Relaxed structures from a DFT study of an O vacancy near the interface of HfO2/SiO2 on Si(001)

They can include metastable forms and reference structures, such as a clean host or a free molecule. Learned potentials proposed many of the starting structures, and made any amorphous part.

A periodic cell (H8Hf66O259Si244, charge -1, net moment 1 μB), relaxed in HSE06:
577
Lattice="10.8885 10.8885 0 -10.8885 10.8885 0 1.0762 -0.3654 37.9438" pbc="T T T"
O -2.555 8.094 0.214
O 2.861 13.607 0.152
O -2.485 19.056 0.191
Si -1.411 9.245 0.276
Si 4.038 14.732 0.3
Si -6.242 15.273 0.323
Si -1.325 20.266 0.272
Si 0.672 0.785 0.379
Si 2.031 7.024 0.384
Si -6.804 9.425 0.449
Si 4.119 9.374 0.438
Si 1.602 12.611 0.427
Si 2.002 17.965 0.385
Si -3.683 6.962 0.508
Si -3.608 17.93 0.48
Si -1.677 3.517 0.64
Si -3.358 12.688 0.595
Si 7.521 12.658 0.594
Si -1.699 14.472 0.628
Si -8.125 11.04 1.524
Si 0.259 8.119 1.553
Si 2.833 10.93 1.624
Si 0.255 19.076 1.561
Si 3.039 5.401 1.705
Si -5.257 8.201 1.742
Si 5.657 8.178 1.745
Si -2.393 10.892 1.72
Si 8.478 10.879 1.747
Si -5.194 13.66 1.68
Si 5.68 13.653 1.666
Si 3.026 16.354 1.714
Si 0.139 2.593 1.789
Si -2.565 5.353 1.789
Si -2.563 16.3 1.792
Si 0.111 13.651 1.861
Si -6.637 12.252 2.931
Si 1.556 4.054 2.986
Si -1.097 6.764 2.989
Si 1.535 9.518 2.999
Si -9.325 9.579 2.976
Si -3.847 9.559 3.046
Si 4.271 12.258 2.984
Si -1.077 17.69 2.99
Si -6.548 6.809 3.124
Si 4.34 6.779 3.106
Si 7.015 9.567 3.063
Si 1.567 15.049 3.071
Si -1.148 1.306 3.225
Si -3.965 4.102 3.16
Si -1.093 12.175 3.193
Si -3.932 15.002 3.156
Si 0.231 5.423 4.382
Si -2.473 8.148 4.36
Si -7.979 8.21 4.374
Si 2.92 8.171 4.378
Si -5.261 10.92 4.354
Si 5.616 10.903 4.397
Si -7.95 13.607 4.356
Si -2.523 13.596 4.437
Si 2.93 13.624 4.376
Si 0.218 16.379 4.44
Si -2.482 19.046 4.364
Si -2.567 2.704 4.465
Si -5.25 5.468 4.526
Si -10.641 10.834 4.479
Si 0.264 10.824 4.492
Si -5.24 16.348 4.524
Si 1.564 6.804 5.74
Si -6.593 9.546 5.746
Si -1.154 4.082 5.762
Si 4.253 4.067 5.781
Si -3.829 6.828 5.794
Si -1.148 9.483 5.784
Si 4.275 9.53 5.763
Si -9.283 12.25 5.769
Si -3.905 12.244 5.759
Si 6.96 12.243 5.793
Si 1.609 12.252 5.783
Si -1.143 14.977 5.772
Si 4.253 14.967 5.797
Si -3.828 17.716 5.793
Si 1.575 17.74 5.769
Si -1.149 20.379 5.785
Si 0.217 2.718 7.117
Si 2.913 5.458 7.114
Si 0.212 8.131 7.136
Si -5.223 8.19 7.123
Si 5.663 8.181 7.128
Si -7.935 10.901 7.144
Si -2.524 10.878 7.095
Si 8.363 10.877 7.103
Si -5.249 13.609 7.121
Si 0.219 13.609 7.127
Si 5.625 13.612 7.144
Si 2.911 16.361 7.123
Si -2.491 5.443 7.151
Si 2.947 10.895 7.158
Si -2.496 16.33 7.155
Si 0.206 19.041 7.156
Si -1.171 1.355 8.46
Si -3.887 4.077 8.485
Si 1.562 4.106 8.473
Si -6.59 6.807 8.476
Si -1.143 6.8 8.523
Si 4.293 6.799 8.473
Si -9.315 9.524 8.483
Si -3.858 9.543 8.487
Si 1.565 9.51 8.48
Si 7.028 9.54 8.491
Si -1.172 12.24 8.46
Si -6.574 12.261 8.507
Si 4.305 12.26 8.522
Si -3.889 14.961 8.482
Si 1.564 15 8.479
Si -1.144 17.689 8.525
Si 2.954 2.778 9.822
Si -5.239 5.442 9.847
Si 5.647 5.437 9.845
Si -7.935 8.176 9.844
Si 2.952 8.171 9.842
Si 0.166 10.854 9.811
Si 11.059 10.863 9.813
Si -2.541 13.587 9.839
Si 8.35 13.589 9.84
Si 2.949 13.668 9.831
Si 0.213 5.435 9.869
Si -2.52 8.173 9.863
Si 8.367 8.171 9.866
Si -5.193 10.907 9.854
Si 5.694 10.905 9.859
Si 0.21 16.324 9.874
Si 1.563 1.373 11.056
Si 1.557 12.257 11.056
Si -1.202 4.079 11.179
Si -3.9 6.813 11.203
Si 1.586 6.814 11.203
Si 6.986 6.809 11.202
Si -6.532 9.529 11.183
Si 4.354 9.526 11.183
Si 9.707 9.533 11.249
Si -1.204 14.965 11.18
Si 1.587 17.704 11.203
Si 4.315 4.099 11.256
Si -1.183 9.532 11.252
Si -3.862 12.24 11.273
Si 7.028 12.241 11.273
Si 4.317 14.99 11.257
Si 0.175 2.648 12.415
Si -7.92 10.969 12.386
Si 2.966 10.967 12.385
Si 0.171 13.533 12.416
Si -2.55 5.459 12.555
Si 2.966 5.511 12.591
Si -5.206 8.176 12.618
Si 0.22 8.167 12.563
Si 5.681 8.174 12.617
Si -5.212 13.613 12.642
Si 5.677 13.614 12.642
Si -2.552 16.346 12.555
Si 2.965 16.401 12.592
Si 0.22 19.057 12.562
Si -2.558 10.844 12.683
Si 8.332 10.844 12.682
Si 1.53 4.038 13.69
Si -9.22 9.6 13.728
Si 1.667 9.599 13.729
Si 1.529 14.925 13.687
Si -1.159 6.812 13.912
Si -6.611 12.199 13.912
Si -1.104 12.205 13.912
Si 4.277 12.198 13.911
Si 9.787 12.207 13.909
Si -1.16 17.7 13.91
Si -6.636 6.919 14.035
Si 4.252 6.918 14.035
Si -3.877 15.008 14.006
Si 7.013 15.009 14.005
Si -3.884 9.474 14.136
Si 7.005 9.474 14.134
Si 2.62 2.516 15.05
Si 0.043 5.174 15.047
Si 2.619 13.403 15.049
Si 0.042 16.061 15.044
Si 0.563 0.183 15.145
Si 0.562 11.07 15.146
Si -2.164 2.965 15.166
Si -7.608 8.776 15.202
Si 3.28 8.775 15.202
Si -5.791 10.399 15.214
Si 5.098 10.399 15.211
Si -2.166 13.853 15.166
Si -5.032 5.765 15.297
Si 5.856 5.764 15.297
Si -2.647 7.84 15.449
Si 8.241 7.84 15.448
O 1.563 1.393 15.588
O 1.562 12.28 15.587
O -1.051 14.968 15.649
O -1.05 4.079 15.651
O -3.825 6.761 15.758
O 7.063 6.76 15.756
H 0.826 5.797 16.136
H 0.826 16.684 16.133
O 3.042 3.328 16.393
O 3.04 14.216 16.392
O -2.722 13.088 16.5
O 8.167 13.088 16.499
O 0.321 21.141 16.549
O 0.322 10.252 16.55
H -5.513 10.825 16.616
H 5.377 10.825 16.613
O 5.126 5.397 16.709
O 2.502 8.663 16.676
O 5.126 16.285 16.707
O 2.5 19.551 16.676
O -1.975 8.098 16.938
O -1.976 18.986 16.937
Si 1.294 9.37 17.52
Si 1.294 20.259 17.519
Si 2.58 3.391 17.939
Si 2.58 14.279 17.938
O -4.423 14.428 17.904
O 6.465 14.427 17.902
O -0.849 5.93 17.987
Si -3.03 13.612 17.996
Si 7.859 13.611 17.995
O -0.848 16.819 17.986
O 1.063 3.994 18.071
Si 5.31 4.646 18.114
O 1.063 14.883 18.072
Si 5.31 15.534 18.113
Si -1.094 7.519 18.18
O 0.344 8.257 18.206
Si -1.095 18.408 18.179
O 0.342 19.147 18.206
O -1.673 3.493 18.477
O -1.673 14.382 18.477
O 3.819 4.215 18.616
Si -0.393 4.508 18.634
O -8.23 12.801 18.559
O 2.658 12.8 18.559
O 3.819 15.102 18.614
Si -0.393 15.397 18.634
O -8.921 10.271 18.684
O 1.967 10.27 18.685
O -3.416 12.395 18.96
O 7.472 12.394 18.959
O -4.952 5.568 19.289
O 5.936 5.569 19.29
Si -8.83 11.66 19.512
Si 2.059 11.659 19.513
O -1.862 7.766 19.617
O -1.864 18.652 19.617
O 0.554 1.273 19.884
O 0.555 12.161 19.887
O -4.228 10.089 19.974
O 6.659 10.089 19.975
O -0.184 4.742 20.208
Si 7.528 11.446 20.25
O -0.184 15.63 20.208
Si -3.359 11.446 20.25
O -1.768 11.153 20.455
O 9.119 11.154 20.454
Si -4.517 5.198 20.805
Si -4.517 16.086 20.806
O -7.965 11.498 20.861
O 2.925 11.498 20.861
Si -0.504 1.042 21.055
O -3.077 4.545 21.092
Si -0.503 11.93 21.057
O -3.077 15.434 21.093
Si -1.693 8 21.215
Si -1.694 18.887 21.215
Hf -4.898 8.81 21.297
Hf 5.99 8.81 21.298
O -5.623 15.066 21.442
O 5.266 15.066 21.441
O -4.523 6.672 21.499
O 6.365 6.672 21.501
O -0.536 8.957 21.618
O -3.824 12.112 21.636
O 7.062 12.112 21.636
O -0.537 19.846 21.615
O 3.24 5.781 21.674
O 3.24 16.67 21.672
Hf -1.182 4.478 21.822
Hf -1.182 15.366 21.823
O -0.86 2.426 21.895
O -6.743 8.249 21.877
O 4.145 8.248 21.879
O -0.859 13.314 21.896
O -3.041 8.568 22.03
O 7.847 8.568 22.031
O -1.579 6.586 22.061
O -1.579 17.475 22.062
O 2.841 3.171 22.177
Si 3.876 4.391 22.201
O 1.551 7.725 22.157
O 2.841 14.059 22.177
Si 3.876 15.28 22.2
O 1.552 18.613 22.153
O 0.152 0.294 22.335
O 0.152 11.182 22.338
Si 3.011 7.211 22.376
Si 3.011 18.099 22.373
O -5.477 10.274 22.578
O 5.411 10.274 22.579
Hf -7.76 11.946 22.775
Hf 3.128 11.945 22.774
O 0.38 4.822 23.15
Hf 0.693 9.254 23.134
Hf 0.693 20.142 23.131
O 0.38 15.708 23.151
Hf -3.316 6.651 23.321
O -8.299 9.979 23.28
O 2.59 9.98 23.283
Hf -3.317 17.539 23.322
Hf -4.316 11.755 23.526
Hf 6.572 11.755 23.526
O -6.004 12.843 23.573
O 4.883 12.841 23.575
O 1.578 1.838 23.723
O 1.579 12.727 23.724
O -4.426 5.028 23.826
O -4.425 15.917 23.829
O 3.832 4.623 23.854
O -2.042 4.885 23.945
O 3.831 15.512 23.853
O -2.041 15.772 23.945
Hf -0.459 1.563 23.95
O 3.345 7.234 24.047
O -5.014 7.628 24.042
O 5.875 7.627 24.044
Hf -0.458 12.45 23.954
O -2.488 12.891 24.004
O 8.399 12.892 24.002
O 3.345 18.122 24.044
Hf -6.45 9.215 24.128
Hf 4.438 9.215 24.131
Hf 1.835 3.848 24.18
Hf 1.836 14.737 24.181
Hf -0.472 6.052 24.731
O 0.567 7.848 24.665
O -0.254 10.631 24.738
O 10.631 10.63 24.732
Hf -0.472 16.939 24.731
O 0.566 18.735 24.661
O -2.169 7.457 24.779
O -2.17 18.344 24.782
O -4.675 10.175 24.896
O 6.214 10.174 24.896
Hf 5.036 5.938 24.994
Hf -3.396 14.515 25.019
Hf 7.491 14.516 25.016
Hf 5.037 16.827 24.992
O -7.182 11.238 25.065
O 3.707 11.236 25.072
O 0.109 3.081 25.26
O 0.11 13.969 25.264
O 1.368 5.503 25.457
O -4.32 12.586 25.526
O 6.568 12.585 25.527
O 1.368 16.392 25.456
Hf -6.358 13.094 25.709
Hf 4.53 13.093 25.711
O 2.708 3.024 25.893
O 2.708 13.912 25.895
O -5.311 14.914 25.931
O 5.577 14.914 25.93
Hf 2.151 7.332 26.016
O -7.185 8.793 26.026
O 3.703 8.791 26.03
Hf 2.152 18.222 26.012
O -4.197 6.287 26.329
O 6.69 6.286 26.332
O 3.748 6.042 26.511
O -2.286 9.786 26.522
O 8.603 9.783 26.52
O 3.749 16.932 26.509
O -1.109 6.016 26.605
O -1.109 16.901 26.606
Hf -2.593 7.598 26.782
Hf 8.295 7.597 26.784
Hf -0.366 10.443 26.796
Hf 10.522 10.447 26.789
Hf -4.071 10.663 26.759
Hf 6.821 10.662 26.758
O 1.451 0.789 26.852
O -2.91 3.773 26.91
O 1.277 9.137 26.877
Hf -7.875 10.487 26.912
Hf 3.015 10.486 26.919
O 1.454 11.677 26.86
O -2.91 14.659 26.914
O 1.275 20.026 26.871
O -0.967 1.474 27.044
O -0.963 12.36 27.051
Hf 0.931 2.727 27.167
Hf 0.933 13.614 27.169
O -6.199 11.801 27.345
O 4.688 11.802 27.35
O -4.388 8.841 27.562
O 6.499 8.843 27.564
Hf -4.383 4.936 27.9
Hf -4.382 15.824 27.901
O -0.918 7.952 28.021
O -0.921 18.836 28.02
O 1.941 6.918 28.071
O 1.943 17.81 28.066
O -0.509 3.934 28.198
O -3.632 12.048 28.182
O 7.255 12.047 28.184
O -0.508 14.818 28.203
O 2.238 3.8 28.322
O 2.236 14.691 28.323
Hf -2.02 13.402 28.388
Hf 8.867 13.406 28.384
Hf 3.375 5.482 28.5
O -2.871 6.197 28.544
O -5.981 14.587 28.469
O 4.904 14.586 28.468
Hf 3.375 16.374 28.499
O -2.87 17.08 28.548
Hf -0.939 5.875 28.752
O -5.674 6.415 28.848
O 5.212 6.415 28.849
Hf -0.938 16.76 28.75
O -8.12 9.737 28.872
O 2.769 9.735 28.881
O -0.269 10.343 28.872
O 10.613 10.343 28.863
Hf 0.828 8.525 28.981
Hf 0.825 19.412 28.975
Hf -5.293 12.791 29.212
Hf 5.591 12.788 29.209
O 0.912 1.885 29.344
Hf -5.118 8.352 29.395
Hf 5.762 8.354 29.396
O 0.919 12.773 29.361
O -3.595 14.368 29.418
O 7.293 14.374 29.411
O -5.48 10.508 29.648
O 5.402 10.506 29.655
O -7.16 12.418 29.888
O 3.725 12.415 29.9
O 0.174 6.95 30.11
O 0.18 17.831 30.101
Hf 2.346 2.98 30.206
Hf 2.352 13.878 30.209
O -1.623 12.77 30.271
O 9.265 12.78 30.267
O 2.895 5.109 30.381
O -3.508 8.241 30.381
O 7.372 8.232 30.377
O 2.895 16.005 30.379
Hf -7.277 10.387 30.52
Hf 3.607 10.386 30.533
Hf 0.002 11.388 30.588
Hf 10.885 11.387 30.578
O -1.352 4.672 30.745
O -1.35 15.547 30.762
O -6.473 8.505 30.892
O 4.41 8.501 30.899
O 0.896 9.37 30.887
O 0.888 20.258 30.875
O 5.847 13.402 31.247
O -5.043 13.403 31.259
Hf -2.964 14.141 31.413
Hf 7.924 14.146 31.41
O 1.94 0.861 31.568
O 1.94 11.746 31.607
O 1.049 3.696 31.66
O 1.061 14.586 31.667
Si -3.173 8.421 31.949
Si 7.718 8.418 31.942
Si -0.316 4.511 31.965
Si -0.306 15.395 31.976
O 3.497 3.391 32.074
O -3.822 4.937 32.096
O 3.507 14.287 32.069
O -3.819 15.813 32.108
Hf 0.277 18.766 32.146
O -1.716 7.853 32.196
Hf 0.273 7.876 32.151
O -1.712 18.741 32.18
O 2.4 7.219 32.259
O -3.415 9.962 32.342
O 7.472 9.96 32.327
O -1.007 10.999 32.281
O 9.876 11.004 32.271
O 2.403 18.112 32.252
Hf 2.507 5.192 32.468
Si -6.072 13.489 32.529
Si 4.825 13.495 32.52
Hf 2.519 16.089 32.473
O 0.352 5.821 32.614
O -3.074 12.602 32.635
O 7.808 12.602 32.622
O 0.357 16.712 32.614
O -7.702 9.849 32.68
O 3.205 9.849 32.7
O -4.383 7.603 32.756
O 6.517 7.599 32.759
Si -2.471 11.149 32.941
Si 8.411 11.149 32.932
O -6.65 11.999 32.851
O 4.245 12.012 32.869
O 4.728 16.858 32.948
O 4.74 5.966 32.959
Hf -6.835 7.972 32.964
Hf 4.055 7.96 32.968
Si -8.166 11.374 32.97
Si 2.736 11.37 32.999
O -1.144 3.615 33.067
Si -4.514 5.956 33.105
Si 6.386 5.954 33.112
O -1.111 14.488 33.087
O 0.29 8.718 33.94
O -5.503 14.166 33.894
O 5.425 14.197 33.859
O 0.308 19.627 33.916
O 1.883 0.823 34.256
O 1.918 11.676 34.317
O 2.453 5.22 34.421
O 2.444 16.124 34.427
O -3.715 5.863 34.519
O -3.693 16.743 34.52
O -2.607 10.974 34.562
O 8.264 10.97 34.551
Si -0.918 3.452 34.734
O 3.412 7.636 34.817
Si -0.9 14.336 34.751
O 3.42 18.533 34.813
O 0.61 2.92 35.042
O 0.621 13.771 35.092
O 8.782 13.403 35.25
O -1.615 18.372 35.195
O -1.278 4.921 35.284
O -1.635 7.469 35.254
O -2.102 13.413 35.266
O 3.484 13.417 35.337
O -1.247 15.812 35.288
Si 1.904 1.939 35.447
O 3.467 2.46 35.416
Si 2.447 6.468 35.446
Si -0.139 8.134 35.376
Si -5.808 13.625 35.425
Si 5.109 13.675 35.391
Si 2.444 17.377 35.45
Si -0.132 19.062 35.36
Si -2.419 6.072 35.49
O -4.681 12.439 35.541
O 6.199 12.455 35.52
Si 1.954 12.838 35.461
Si -2.381 16.979 35.469
Si -3.065 12.138 35.584
Si 7.814 12.136 35.575
O 0.935 6.979 35.717
O 0.939 17.905 35.712
O -0.077 9.203 36.623
O 5.433 14.674 36.635
O -0.092 20.146 36.575
O -5.526 14.612 36.673
O 1.715 1.229 36.843
O 2.875 5.907 36.904
O 1.872 12.141 36.916
O 2.86 16.819 36.913
O -3.036 6.007 36.985
O -2.981 16.952 36.967
O -2.711 11.693 37.08
O 8.149 11.685 37.073
H -0.188 3.58 37.23
H -5.044 9.591 37.18
H 5.825 9.586 37.164
H -0.144 14.505 37.233
O -6.772 7.893 37.904
O 4.112 7.874 37.911
